Relaxed structures from a DFT study of these cases:
- HfCl4 adsorbed on a full inhibitor layer of HCOOH (bound by HCOOH + OH* → CHO2* + H2O; 6.7 per nm²) on amorphous HfO2 with 6.7 OH per nm²
- the reaction [CHO2]* + HfCl4 → Cl* + [CHO2]HfCl3* at a full inhibitor layer of HCOOH (bound by HCOOH + OH* → CHO2* + H2O; 6.7 per nm²) on amorphous HfO2 with 6.7 OH per nm²
- the reaction HfCl4 → HfCl3* + Cl* at a full inhibitor layer of HCOOH (bound by HCOOH + OH* → CHO2* + H2O; 6.7 per nm²) on amorphous HfO2 with 6.7 OH per nm²
- HfCl4 adsorbed on a full inhibitor layer of HCOOH (bound by HCOOH + OH* → CHO2* + H2O; 6.7 per nm²), less one molecule per cell, on amorphous HfO2 with 6.7 OH per nm²
- the reaction [CHO2]* + HfCl4 → Cl* + [CHO2]HfCl3* at a full inhibitor layer of HCOOH (bound by HCOOH + OH* → CHO2* + H2O; 6.7 per nm²), less one molecule per cell, on amorphous HfO2 with 6.7 OH per nm²
- the reaction HfCl4 → HfCl3* + Cl* at a full inhibitor layer of HCOOH (bound by HCOOH + OH* → CHO2* + H2O; 6.7 per nm²), less one molecule per cell, on amorphous HfO2 with 6.7 OH per nm²
- the reaction O-H* + HfCl4 → O-HfCl3* + HCl at a full inhibitor layer of HCOOH (bound by HCOOH + OH* → CHO2* + H2O; 6.7 per nm²), less one molecule per cell, on amorphous HfO2 with 6.7 OH per nm²

They can include metastable forms and reference structures, such as a clean host or a free molecule. Learned potentials proposed many of the starting structures, and made any amorphous part.

A slab (C8Cl4H14Hf29O71), relaxed in r2SCAN+rVV10 with the first 49 atoms held:
126
Lattice="11.0452 0 0 -0.3012 10.8186 0 0 0 30" pbc="T T F"
H 3.936 6.808 6
O 4.147 7.473 6.655
H 0.503 1.544 7.021
H 2.618 3.776 7.005
O 1.034 0.885 7.479
O 1.971 3.436 7.627
H 6.892 8.544 7.691
O 1.544 9.102 7.87
O 9.528 8.735 8.066
Hf 3.057 7.979 8.209
H 4.377 10.627 8.22
O 2.018 6.307 8.3
O 4.565 9.685 8.312
O 6.901 8.257 8.61
Hf -0.088 9.996 8.559
O 10.165 4.413 8.75
Hf 2.333 1.742 8.914
O 4.261 1.958 8.916
Hf 1.026 4.792 8.981
H 6.879 6.044 8.958
O 9.872 0.572 9.287
O 6.962 5.309 9.578
O 7.571 2.533 9.751
Hf 8.725 8.243 9.782
O 1.72 0.124 9.932
Hf 5.617 9.168 10.042
O 1.548 3.061 10.13
Hf 8.717 4.309 10.109
O 3.958 7.954 10.117
Hf 5.618 2.347 10.356
O 9.403 6.454 10.389
O 10.53 9.066 10.431
O 5.564 0.263 10.567
Hf 8.797 1.012 10.78
O 7.66 9.826 10.836
O 0.983 5.385 10.872
O 5.046 4.194 10.951
O 6.887 7.56 10.973
O 9.74 2.813 11.216
Hf 6.206 5.764 11.69
O 1.466 8.172 11.661
Hf 0.733 10.249 11.7
Hf -0.152 6.857 11.828
Hf 0.517 3.438 11.92
O 7.726 4.499 11.956
O 4.279 2.079 12.061
O 6.846 1.814 12.203
Hf 3.387 7.977 12.179
O 5.192 9.052 12.168
O 9.919 0.178 12.264
O 0.978 1.476 12.324
O 4.165 6.134 12.366
O 2.783 10.191 12.545
Hf 5.213 0.317 12.646
O 10.322 5.054 12.656
Hf 4.031 3.943 12.787
O 9.395 8.115 12.763
Hf 7.376 8.723 12.758
O 2.07 4.05 13.195
O 6.777 6.905 13.474
Hf 7.416 3.215 13.608
O 5.775 4.346 13.592
O 6.677 10.467 13.575
O 0.396 9.909 13.667
O 0.424 6.93 13.934
Hf 10.708 1.059 13.952
O -0.046 3.109 14.147
O 8.786 1.749 14.309
O 3.016 8.151 14.255
O 4.367 0.22 14.558
Hf 2.205 10.101 14.622
O 3.801 2.95 14.74
O 8.275 4.812 14.692
Hf 10.315 5.108 14.669
Hf 10.149 8.604 14.7
O 7.992 8.738 14.869
O 1.565 1.145 14.989
O 6.443 1.948 15.148
Hf 1.819 3.186 15.12
Hf 7.925 0.165 15.275
Hf 7.541 6.694 15.338
O 9.621 10.538 15.361
Hf 1.884 6.959 15.485
O 1.122 5.061 15.598
O 9.553 6.829 15.558
O 0.978 8.774 15.795
Hf 4.705 1.6 15.932
O 3.57 6.022 16.111
O 5.676 7.721 16.239
O 5.889 9.965 16.245
O 6.337 5.261 16.445
C 5.285 8.9 16.483
O 9.909 4.031 16.638
O 3.179 0.001 16.795
O 0.709 2.798 16.983
H 4.315 8.991 16.99
H 7.716 3.878 17.103
O 3.513 2.975 17.207
O 7.884 0.863 17.322
C 10.642 3.286 17.328
C 6.76 4.379 17.302
H 0.985 10.334 17.31
O 7.936 7.248 17.528
C 1.917 10.797 17.647
Hf 4.625 5.959 17.664
O 1.419 7.02 17.658
O 5.755 1.387 17.823
C 6.959 1.181 18.118
H 10.288 3.014 18.334
O 6.054 4.19 18.297
C 3.192 3.391 18.361
C 7.309 7.354 18.599
O 3.419 4.568 18.734
C 2.12 7.249 18.652
O 3.401 7.327 18.651
O 2.302 0.402 18.814
O 6.116 6.971 18.807
Cl 10.279 9.773 19.025
H 2.683 2.721 19.055
H 7.236 1.294 19.175
H 7.825 7.816 19.452
H 1.63 7.406 19.62
Hf 0.956 0.038 20.565
Cl 0.86 2.383 20.734
Cl 2.484 9.645 21.364
Cl 10.292 10.454 22.388

A slab (C8Cl4H14Hf29O71), relaxed in r2SCAN+rVV10 with the first 49 atoms held:
126
Lattice="11.0452 0 0 -0.3012 10.8186 0 0 0 30" pbc="T T F"
H 3.936 6.808 6
O 4.147 7.473 6.655
H 0.503 1.544 7.021
H 2.618 3.776 7.005
O 1.034 0.885 7.479
O 1.971 3.436 7.627
H 6.892 8.544 7.691
O 1.544 9.102 7.87
O 9.528 8.735 8.066
Hf 3.057 7.979 8.209
H 4.377 10.627 8.22
O 2.018 6.307 8.3
O 4.565 9.685 8.312
O 6.901 8.257 8.61
Hf -0.088 9.996 8.559
O 10.165 4.413 8.75
Hf 2.333 1.742 8.914
O 4.261 1.958 8.916
Hf 1.026 4.792 8.981
H 6.879 6.044 8.958
O 9.872 0.572 9.287
O 6.962 5.309 9.578
O 7.571 2.533 9.751
Hf 8.725 8.243 9.782
O 1.72 0.124 9.932
Hf 5.617 9.168 10.042
O 1.548 3.061 10.13
Hf 8.717 4.309 10.109
O 3.958 7.954 10.117
Hf 5.618 2.347 10.356
O 9.403 6.454 10.389
O 10.53 9.066 10.431
O 5.564 0.263 10.567
Hf 8.797 1.012 10.78
O 7.66 9.826 10.836
O 0.983 5.385 10.872
O 5.046 4.194 10.951
O 6.887 7.56 10.973
O 9.74 2.813 11.216
Hf 6.206 5.764 11.69
O 1.466 8.172 11.661
Hf 0.733 10.249 11.7
Hf -0.152 6.857 11.828
Hf 0.517 3.438 11.92
O 7.726 4.499 11.956
O 4.279 2.079 12.061
O 6.846 1.814 12.203
Hf 3.387 7.977 12.179
O 5.192 9.052 12.168
O 9.919 0.18 12.268
O 0.977 1.475 12.326
O 4.164 6.134 12.366
O 2.779 10.185 12.546
Hf 5.209 0.315 12.642
O 10.323 5.055 12.655
Hf 4.027 3.946 12.784
O 9.395 8.114 12.768
Hf 7.375 8.722 12.758
O 2.065 4.049 13.201
O 6.773 6.905 13.474
Hf 7.415 3.214 13.603
O 5.775 4.347 13.584
O 6.678 10.466 13.57
O 0.395 9.904 13.673
O 0.423 6.929 13.941
Hf 10.71 1.059 13.957
O -0.048 3.109 14.15
O 8.788 1.751 14.312
O 3.008 8.148 14.259
O 4.364 0.229 14.544
Hf 2.197 10.095 14.635
O 3.806 2.974 14.731
O 8.271 4.819 14.681
Hf 10.311 5.108 14.668
Hf 10.145 8.606 14.706
O 7.989 8.734 14.871
O 1.578 1.144 14.99
O 6.442 1.944 15.131
Hf 1.818 3.184 15.13
Hf 7.917 0.166 15.27
Hf 7.539 6.69 15.336
O 9.613 10.537 15.363
Hf 1.874 6.957 15.487
O 1.11 5.053 15.612
O 9.551 6.828 15.565
O 0.977 8.778 15.822
Hf 4.696 1.613 15.906
O 3.561 6.007 16.096
O 5.893 9.946 16.244
O 5.671 7.703 16.268
O 6.326 5.252 16.425
O 9.86 4.04 16.635
C 5.319 8.886 16.554
O 2.953 10.776 16.744
O 0.63 2.76 16.961
H 7.674 3.847 17.092
O 3.37 2.926 17.164
H 4.413 8.976 17.165
O 7.875 0.862 17.323
C 10.569 3.256 17.304
C 6.717 4.35 17.272
O 7.929 7.241 17.542
Hf 4.61 5.938 17.654
O 1.383 6.962 17.661
O 5.748 1.423 17.779
H 1.541 9.95 17.935
C 2.408 10.623 17.888
C 6.944 1.219 18.097
O 5.98 4.148 18.245
H 10.187 2.952 18.292
C 3.011 3.403 18.284
C 7.297 7.307 18.614
O 3.346 4.545 18.673
C 2.086 7.116 18.667
O 3.362 7.279 18.655
O 6.119 6.884 18.814
O 3.136 0.371 18.907
H 2.366 2.811 18.934
H 7.209 1.378 19.15
H 7.792 7.771 19.478
H 1.607 7.128 19.65
Cl 5.199 9.791 20.198
Cl 1.118 9.582 20.795
Hf 3.187 10.709 21.018
Cl 3.457 2.198 21.379
Cl 3.517 10.053 23.229

A slab (C8H14Hf28O71), relaxed in r2SCAN+rVV10 with the first 49 atoms held:
121
Lattice="11.0452 0 0 -0.3012 10.8186 0 0 0 27.5" pbc="T T F"
H 3.936 6.808 6
O 4.147 7.473 6.655
H 0.503 1.544 7.021
H 2.618 3.776 7.005
O 1.034 0.885 7.479
O 1.971 3.436 7.627
H 6.892 8.544 7.691
O 1.544 9.102 7.869
O 9.528 8.735 8.066
Hf 3.057 7.979 8.209
H 4.377 10.627 8.22
O 2.018 6.307 8.3
O 4.565 9.685 8.312
O 6.901 8.257 8.61
Hf -0.088 9.996 8.559
O 10.165 4.413 8.75
Hf 2.333 1.742 8.914
O 4.261 1.958 8.916
Hf 1.026 4.792 8.981
H 6.879 6.044 8.958
O 9.872 0.572 9.287
O 6.962 5.309 9.578
O 7.571 2.533 9.751
Hf 8.725 8.243 9.782
O 1.72 0.124 9.932
Hf 5.617 9.168 10.042
O 1.548 3.061 10.13
Hf 8.717 4.309 10.109
O 3.958 7.954 10.117
Hf 5.618 2.347 10.356
O 9.403 6.454 10.389
O 10.53 9.066 10.431
O 5.564 0.263 10.567
Hf 8.797 1.012 10.78
O 7.66 9.826 10.836
O 0.983 5.385 10.872
O 5.046 4.194 10.951
O 6.887 7.56 10.973
O 9.74 2.813 11.215
Hf 6.206 5.764 11.69
O 1.466 8.172 11.661
Hf 0.733 10.249 11.7
Hf -0.152 6.857 11.828
Hf 0.517 3.438 11.92
O 7.726 4.499 11.956
O 4.279 2.079 12.061
O 6.846 1.814 12.203
Hf 3.387 7.977 12.179
O 5.192 9.052 12.168
O 9.922 0.179 12.263
O 0.978 1.48 12.325
O 4.166 6.134 12.369
O 2.782 10.186 12.544
Hf 5.207 0.313 12.64
O 10.322 5.056 12.656
Hf 4.031 3.94 12.788
O 9.395 8.116 12.761
Hf 7.376 8.721 12.756
O 2.07 4.054 13.198
O 6.778 6.899 13.473
Hf 7.412 3.209 13.608
O 5.773 4.343 13.597
O 6.681 10.465 13.564
O 0.399 9.913 13.674
O 0.422 6.934 13.936
Hf 10.709 1.06 13.953
O -0.048 3.114 14.151
O 8.789 1.755 14.305
O 3.009 8.152 14.263
O 4.373 0.233 14.529
O 3.797 2.952 14.75
O 8.276 4.809 14.693
Hf 10.315 5.111 14.667
Hf 10.146 8.61 14.696
Hf 2.204 10.113 14.652
O 7.988 8.729 14.868
O 1.558 1.156 14.993
Hf 1.817 3.191 15.12
O 6.45 1.928 15.154
Hf 7.914 0.173 15.262
Hf 7.54 6.687 15.332
O 9.61 10.54 15.358
Hf 1.874 6.973 15.485
O 1.117 5.071 15.606
O 9.552 6.83 15.561
O 0.962 8.775 15.812
Hf 4.691 1.584 15.936
O 3.56 6.027 16.124
O 5.897 9.946 16.239
O 5.694 7.701 16.259
O 6.331 5.245 16.443
C 5.3 8.883 16.493
O 9.903 4.033 16.649
O 2.968 10.783 16.708
O 0.716 2.817 16.997
H 4.333 8.976 17.003
H 7.711 3.86 17.09
O 3.533 3.007 17.22
O 7.904 0.839 17.334
C 10.644 3.293 17.334
C 6.759 4.363 17.297
O 7.948 7.203 17.555
Hf 4.624 5.937 17.66
O 1.446 7.058 17.69
H 1.336 10.128 17.709
O 5.776 1.395 17.812
C 2.242 10.746 17.822
C 6.976 1.193 18.111
H 10.283 3.011 18.337
O 6.063 4.179 18.301
C 3.173 3.402 18.367
C 7.315 7.304 18.621
C 2.161 7.329 18.662
O 3.442 7.342 18.672
O 2.842 0.487 18.849
O 3.403 4.574 18.768
O 6.12 6.938 18.832
H 2.64 2.713 19.024
H 7.251 1.346 19.164
H 7.834 7.752 19.482
H 1.677 7.591 19.612

A slab (C8Cl4H14Hf29O71), relaxed in r2SCAN+rVV10 with the first 49 atoms held:
126
Lattice="11.0452 0 0 -0.3012 10.8186 0 0 0 30" pbc="T T F"
H 3.936 6.808 6
O 4.147 7.473 6.655
H 0.503 1.544 7.021
H 2.618 3.776 7.005
O 1.034 0.885 7.479
O 1.971 3.436 7.627
H 6.892 8.544 7.691
O 1.544 9.102 7.87
O 9.528 8.735 8.066
Hf 3.057 7.979 8.209
H 4.377 10.627 8.22
O 2.018 6.307 8.3
O 4.565 9.685 8.312
O 6.901 8.257 8.61
Hf -0.088 9.996 8.559
O 10.165 4.413 8.75
Hf 2.333 1.742 8.914
O 4.261 1.958 8.916
Hf 1.026 4.792 8.981
H 6.879 6.044 8.958
O 9.872 0.572 9.287
O 6.962 5.309 9.578
O 7.571 2.533 9.751
Hf 8.725 8.243 9.782
O 1.72 0.124 9.932
Hf 5.617 9.168 10.042
O 1.548 3.061 10.13
Hf 8.717 4.309 10.109
O 3.958 7.954 10.117
Hf 5.618 2.347 10.356
O 9.403 6.454 10.389
O 10.53 9.066 10.431
O 5.564 0.263 10.567
Hf 8.797 1.012 10.78
O 7.66 9.826 10.836
O 0.983 5.385 10.872
O 5.046 4.194 10.951
O 6.887 7.56 10.973
O 9.74 2.813 11.216
Hf 6.206 5.764 11.69
O 1.466 8.172 11.661
Hf 0.733 10.249 11.7
Hf -0.152 6.857 11.828
Hf 0.517 3.438 11.92
O 7.726 4.499 11.956
O 4.279 2.079 12.061
O 6.846 1.814 12.203
Hf 3.387 7.977 12.179
O 5.192 9.052 12.168
O 9.895 0.171 12.305
O 0.951 1.471 12.346
O 4.174 6.127 12.376
O 2.765 10.185 12.546
Hf 5.177 0.305 12.642
O 10.334 5.055 12.633
Hf 4.045 3.946 12.789
O 9.414 8.107 12.758
Hf 7.394 8.706 12.757
O 2.087 4.015 13.155
O 6.796 6.894 13.487
O 6.658 10.454 13.522
Hf 7.426 3.189 13.583
O 5.792 4.316 13.605
O 0.371 9.945 13.707
O 0.438 6.948 13.934
Hf 10.711 1.069 13.981
O -0.069 3.113 14.141
O 8.773 1.682 14.296
O 3.04 8.172 14.253
O 4.334 0.339 14.502
O 8.333 4.789 14.633
Hf 10.367 5.147 14.638
Hf 10.192 8.59 14.713
Hf 2.231 10.112 14.681
O 3.788 3.036 14.843
O 8.054 8.801 14.84
O 1.526 1.136 15.014
O 6.434 1.863 15.123
Hf 1.817 3.17 15.1
Hf 7.839 0.131 15.219
Hf 7.57 6.592 15.353
O 1.179 5.056 15.53
O 9.555 6.843 15.506
Hf 1.957 6.947 15.509
O 9.631 10.583 15.71
O 1.005 8.754 15.799
Hf 4.695 1.656 15.981
O 3.66 6.046 16.077
O 5.925 9.869 16.213
O 5.84 7.627 16.345
H 7.832 3.519 16.406
O 6.482 5.038 16.468
O 10.047 4.378 16.689
C 5.559 8.802 16.74
O 3.148 10.766 16.693
O 10.217 2.184 16.923
C 7.204 4.092 17.085
O 7.942 0.997 17.254
C 10.12 3.37 17.397
O 4.637 3.498 17.412
Cl 1.934 2.712 17.538
O 8.1 6.688 17.544
Hf 4.783 5.752 17.578
O 1.54 6.922 17.643
H 4.917 8.862 17.626
Hf 10.008 0.303 17.847
O 5.814 1.264 17.807
C 3.083 10.385 17.969
C 7.002 1.186 18.119
H 2.834 9.325 18.067
O 7.144 3.887 18.273
H 10.069 3.48 18.485
C 7.519 6.656 18.645
Cl 8.169 9.431 18.605
Cl 0.404 9.819 18.644
C 4.274 3.427 18.654
C 2.251 7.025 18.66
O 3.524 7.075 18.668
O 6.262 6.608 18.82
O 3.627 0.276 18.908
H 4.168 2.458 19.144
H 7.308 1.277 19.162
O 4.103 4.514 19.246
H 8.133 6.664 19.552
H 1.747 7.099 19.631
Cl 9.799 1.506 19.894

A slab (C8H14Hf28O71), relaxed in r2SCAN+rVV10 with the first 49 atoms held:
121
Lattice="11.0452 0 0 -0.3012 10.8186 0 0 0 27.5" pbc="T T F"
H 3.936 6.808 6
O 4.147 7.473 6.655
H 0.503 1.544 7.021
H 2.618 3.776 7.005
O 1.034 0.885 7.479
O 1.971 3.436 7.627
H 6.892 8.544 7.691
O 1.544 9.102 7.869
O 9.528 8.735 8.066
Hf 3.057 7.979 8.209
H 4.377 10.627 8.22
O 2.018 6.307 8.3
O 4.565 9.685 8.312
O 6.901 8.257 8.61
Hf -0.088 9.996 8.559
O 10.165 4.413 8.75
Hf 2.333 1.742 8.914
O 4.261 1.958 8.916
Hf 1.026 4.792 8.981
H 6.879 6.044 8.958
O 9.872 0.572 9.287
O 6.962 5.309 9.578
O 7.571 2.533 9.751
Hf 8.725 8.243 9.782
O 1.72 0.124 9.932
Hf 5.617 9.168 10.042
O 1.548 3.061 10.13
Hf 8.717 4.309 10.109
O 3.958 7.954 10.117
Hf 5.618 2.347 10.356
O 9.403 6.454 10.389
O 10.53 9.066 10.431
O 5.564 0.263 10.567
Hf 8.797 1.012 10.78
O 7.66 9.826 10.836
O 0.983 5.385 10.872
O 5.046 4.194 10.951
O 6.887 7.56 10.973
O 9.74 2.813 11.215
Hf 6.206 5.764 11.69
O 1.466 8.172 11.661
Hf 0.733 10.249 11.7
Hf -0.152 6.857 11.828
Hf 0.517 3.438 11.92
O 7.726 4.499 11.956
O 4.279 2.079 12.061
O 6.846 1.814 12.203
Hf 3.387 7.977 12.179
O 5.192 9.052 12.168
O 9.906 0.18 12.273
O 0.966 1.476 12.321
O 4.168 6.127 12.375
O 2.787 10.185 12.535
Hf 5.206 0.31 12.638
O 10.324 5.053 12.643
Hf 4.029 3.936 12.808
O 9.398 8.11 12.767
Hf 7.378 8.721 12.753
O 2.068 4.026 13.232
O 6.767 6.908 13.473
Hf 7.426 3.203 13.584
O 5.779 4.313 13.609
O 6.685 10.465 13.555
O 0.398 9.917 13.671
O 0.437 6.914 13.928
Hf 10.701 1.065 13.958
O -0.061 3.117 14.152
O 8.775 1.756 14.332
O 3.006 8.154 14.258
O 4.364 0.267 14.514
O 8.283 4.84 14.631
Hf 2.212 10.111 14.645
Hf 10.314 5.107 14.658
Hf 10.157 8.625 14.703
O 3.805 2.981 14.82
O 7.993 8.733 14.872
O 1.554 1.153 14.983
O 6.437 1.888 15.18
Hf 1.8 3.18 15.172
Hf 7.892 0.156 15.269
Hf 7.578 6.706 15.323
O 9.603 10.543 15.362
Hf 1.86 6.961 15.464
O 9.578 6.841 15.563
O 1.08 5.056 15.663
O 0.955 8.77 15.803
O 3.561 5.934 15.938
Hf 4.668 1.563 15.964
O 5.878 9.843 16.169
O 6.378 5.238 16.299
O 5.667 7.619 16.389
O 9.765 4.073 16.621
C 5.315 8.827 16.605
H 7.497 3.569 16.712
O 2.981 10.683 16.666
C 6.542 4.086 16.818
O 0.484 2.721 16.936
O 3.094 2.665 17.243
H 4.44 8.973 17.249
C 10.428 3.229 17.264
O 7.83 0.714 17.37
H 1.44 0.169 17.495
O 5.567 3.667 17.481
Hf 4.599 5.767 17.477
O 7.942 7.08 17.571
O 1.579 7.098 17.676
C 2.168 10.671 17.728
O 5.668 1.086 17.871
C 6.867 0.9 18.168
H 9.998 2.878 18.218
C 2.974 3.249 18.356
O 3.295 4.442 18.577
C 7.38 6.812 18.648
O 3.602 7.193 18.624
C 2.33 7.344 18.63
O 6.246 6.262 18.801
O 2.526 10.343 18.833
H 7.118 0.895 19.239
H 2.555 2.678 19.195
H 7.915 7.069 19.575
H 1.895 7.72 19.562

A slab (C8Cl4H14Hf29O71), relaxed in r2SCAN+rVV10 with the first 49 atoms held:
126
Lattice="11.0452 0 0 -0.3012 10.8186 0 0 0 30" pbc="T T F"
H 3.936 6.808 6
O 4.147 7.473 6.655
H 0.503 1.544 7.021
H 2.618 3.776 7.005
O 1.034 0.885 7.479
O 1.971 3.436 7.627
H 6.892 8.544 7.691
O 1.544 9.102 7.87
O 9.528 8.735 8.066
Hf 3.057 7.979 8.209
H 4.377 10.627 8.22
O 2.018 6.307 8.3
O 4.565 9.685 8.312
O 6.901 8.257 8.61
Hf -0.088 9.996 8.559
O 10.165 4.413 8.75
Hf 2.333 1.742 8.914
O 4.261 1.958 8.916
Hf 1.026 4.792 8.981
H 6.879 6.044 8.958
O 9.872 0.572 9.287
O 6.962 5.309 9.578
O 7.571 2.533 9.751
Hf 8.725 8.243 9.782
O 1.72 0.124 9.932
Hf 5.617 9.168 10.042
O 1.548 3.061 10.13
Hf 8.717 4.309 10.109
O 3.958 7.954 10.117
Hf 5.618 2.347 10.356
O 9.403 6.454 10.389
O 10.53 9.066 10.431
O 5.564 0.263 10.567
Hf 8.797 1.012 10.78
O 7.66 9.826 10.836
O 0.983 5.385 10.872
O 5.046 4.194 10.951
O 6.887 7.56 10.973
O 9.74 2.813 11.216
Hf 6.206 5.764 11.69
O 1.466 8.172 11.661
Hf 0.733 10.249 11.7
Hf -0.152 6.857 11.828
Hf 0.517 3.438 11.92
O 7.726 4.499 11.956
O 4.279 2.079 12.061
O 6.846 1.814 12.203
Hf 3.387 7.977 12.179
O 5.192 9.052 12.168
O 9.913 0.174 12.27
O 0.97 1.475 12.316
O 4.172 6.134 12.379
O 2.793 10.183 12.551
Hf 5.193 0.312 12.652
O 10.317 5.06 12.654
Hf 7.384 8.726 12.739
Hf 4.022 3.938 12.802
O 9.411 8.109 12.762
O 2.06 4.056 13.211
O 6.79 6.904 13.462
Hf 7.415 3.199 13.584
O 5.774 4.333 13.629
O 6.677 10.459 13.552
O 0.411 9.904 13.677
O 0.439 6.916 13.943
Hf 10.704 1.062 13.956
O -0.063 3.12 14.136
O 8.785 1.764 14.326
O 3.008 8.142 14.266
O 4.362 0.277 14.54
O 3.791 2.974 14.726
O 8.249 4.85 14.653
Hf 10.306 5.104 14.671
Hf 10.16 8.623 14.699
Hf 2.22 10.126 14.663
O 8.005 8.736 14.827
O 1.56 1.144 14.96
O 6.448 1.863 15.139
Hf 1.799 3.172 15.151
Hf 7.893 0.167 15.258
Hf 7.583 6.74 15.316
O 9.605 10.54 15.35
Hf 1.867 6.97 15.477
O 9.577 6.842 15.587
O 1.096 5.061 15.668
O 0.963 8.752 15.829
Hf 4.666 1.644 15.969
O 3.592 6.022 16.082
O 5.678 7.585 16.135
O 5.87 9.825 16.175
C 5.257 8.771 16.368
H 7.491 3.486 16.616
O 9.754 4.072 16.606
O 2.979 10.772 16.705
C 6.639 4.141 16.796
H 4.261 8.846 16.825
O 0.43 2.663 16.87
O 6.813 5.41 16.892
O 5.465 3.75 16.961
O 3.026 2.797 17.066
C 10.393 3.188 17.224
O 7.844 0.691 17.356
O 7.948 7.781 17.438
Hf 4.727 5.838 17.531
H 1.376 10.061 17.723
O 5.726 1.262 17.839
O 1.665 7.129 17.769
C 2.227 10.757 17.812
C 6.903 0.985 18.153
H 9.957 2.823 18.168
C 2.781 3.405 18.16
O 3.23 4.534 18.43
C 7.309 7.92 18.473
O 6.14 7.4 18.71
O 2.749 0.592 18.797
O 3.631 7.152 18.837
C 2.328 7.287 18.783
H 2.136 2.909 18.888
H 7.152 1.002 19.222
H 7.717 8.531 19.29
H 1.858 7.567 19.731
Cl 5.557 4.996 20.02
Cl 4.806 9.715 20.319
Hf 5.102 7.41 20.66
Cl 6.982 7.517 22.022
Cl 3.299 6.91 22.057

A slab (C7Cl4H14Hf29O70), relaxed in r2SCAN+rVV10 with the first 49 atoms held:
124
Lattice="11.0452 0 0 -0.3012 10.8186 0 0 0 30" pbc="T T F"
H 3.936 6.808 6
O 4.147 7.473 6.655
H 0.503 1.544 7.021
H 2.618 3.776 7.005
O 1.034 0.885 7.479
O 1.971 3.436 7.627
H 6.892 8.544 7.691
O 1.544 9.102 7.87
O 9.528 8.735 8.066
Hf 3.057 7.979 8.209
H 4.377 10.627 8.22
O 2.018 6.307 8.3
O 4.565 9.685 8.312
O 6.901 8.257 8.61
Hf -0.088 9.996 8.559
O 10.165 4.413 8.75
Hf 2.333 1.742 8.914
O 4.261 1.958 8.916
Hf 1.026 4.792 8.981
H 6.879 6.044 8.958
O 9.872 0.572 9.287
O 6.962 5.309 9.578
O 7.571 2.533 9.751
Hf 8.725 8.243 9.782
O 1.72 0.124 9.932
Hf 5.617 9.168 10.042
O 1.548 3.061 10.13
Hf 8.717 4.309 10.109
O 3.958 7.954 10.117
Hf 5.618 2.347 10.356
O 9.403 6.454 10.389
O 10.53 9.066 10.431
O 5.564 0.263 10.567
Hf 8.797 1.012 10.78
O 7.66 9.826 10.836
O 0.983 5.385 10.872
O 5.046 4.194 10.951
O 6.887 7.56 10.973
O 9.74 2.813 11.216
Hf 6.206 5.764 11.69
O 1.466 8.172 11.661
Hf 0.733 10.249 11.7
Hf -0.152 6.857 11.828
Hf 0.517 3.438 11.92
O 7.726 4.499 11.956
O 4.279 2.079 12.061
O 6.846 1.814 12.203
Hf 3.387 7.977 12.179
O 5.192 9.052 12.168
O 9.93 0.179 12.258
O 0.985 1.474 12.322
O 4.169 6.124 12.372
O 2.786 10.187 12.539
Hf 5.216 0.313 12.648
O 10.328 5.049 12.643
Hf 4.026 3.942 12.793
O 9.387 8.112 12.773
Hf 7.368 8.701 12.773
O 2.077 4.023 13.207
O 6.757 6.896 13.492
Hf 7.451 3.189 13.594
O 5.774 4.33 13.644
O 6.686 10.455 13.57
O 0.398 9.9 13.67
Hf 10.725 1.053 13.947
O 0.424 6.925 13.919
O -0.045 3.105 14.136
O 2.987 8.158 14.247
O 8.807 1.752 14.285
O 4.365 0.236 14.538
O 8.286 4.831 14.625
Hf 2.204 10.094 14.634
Hf 10.312 5.102 14.661
Hf 10.139 8.612 14.706
O 3.813 3.015 14.804
O 7.981 8.725 14.902
O 1.583 1.139 14.984
O 6.447 1.915 15.042
Hf 1.795 3.17 15.147
H 5.822 4.844 15.248
Hf 7.926 0.181 15.258
Hf 7.57 6.651 15.366
O 9.615 10.542 15.354
Hf 1.835 6.964 15.464
O 1.1 5.043 15.624
O 9.588 6.826 15.56
O 0.96 8.786 15.825
Hf 4.736 1.623 15.903
O 3.538 6.021 15.921
O 6.138 5.247 16.112
O 5.903 10.083 16.337
O 5.719 7.844 16.463
O 9.824 4.066 16.601
O 3.001 10.727 16.724
C 5.397 9.035 16.777
O 0.562 2.744 16.934
O 7.944 1.041 17.249
O 3.243 2.638 17.245
C 10.507 3.264 17.269
Hf 4.742 6.025 17.37
O 7.982 6.965 17.542
H 4.598 9.13 17.514
O 5.878 1.801 17.725
O 1.47 6.948 17.667
C 2.572 10.548 17.909
C 7.093 1.593 17.991
H 1.64 9.978 18.028
C 3.163 3.443 18.204
H 10.113 2.963 18.253
O 3.964 4.397 18.391
O 3.506 7.338 18.508
C 2.241 7.161 18.615
C 7.462 6.739 18.653
O 6.299 6.28 18.832
O 3.494 0.162 18.893
H 2.335 3.323 18.908
H 7.439 1.932 18.976
H 8.055 6.957 19.551
H 1.828 7.213 19.629
Cl 5.749 9.769 20.023
Hf 3.787 10.706 20.964
Cl 3.989 2.224 21.089
Cl 1.759 9.511 21.119
Cl 4.414 10.329 23.176
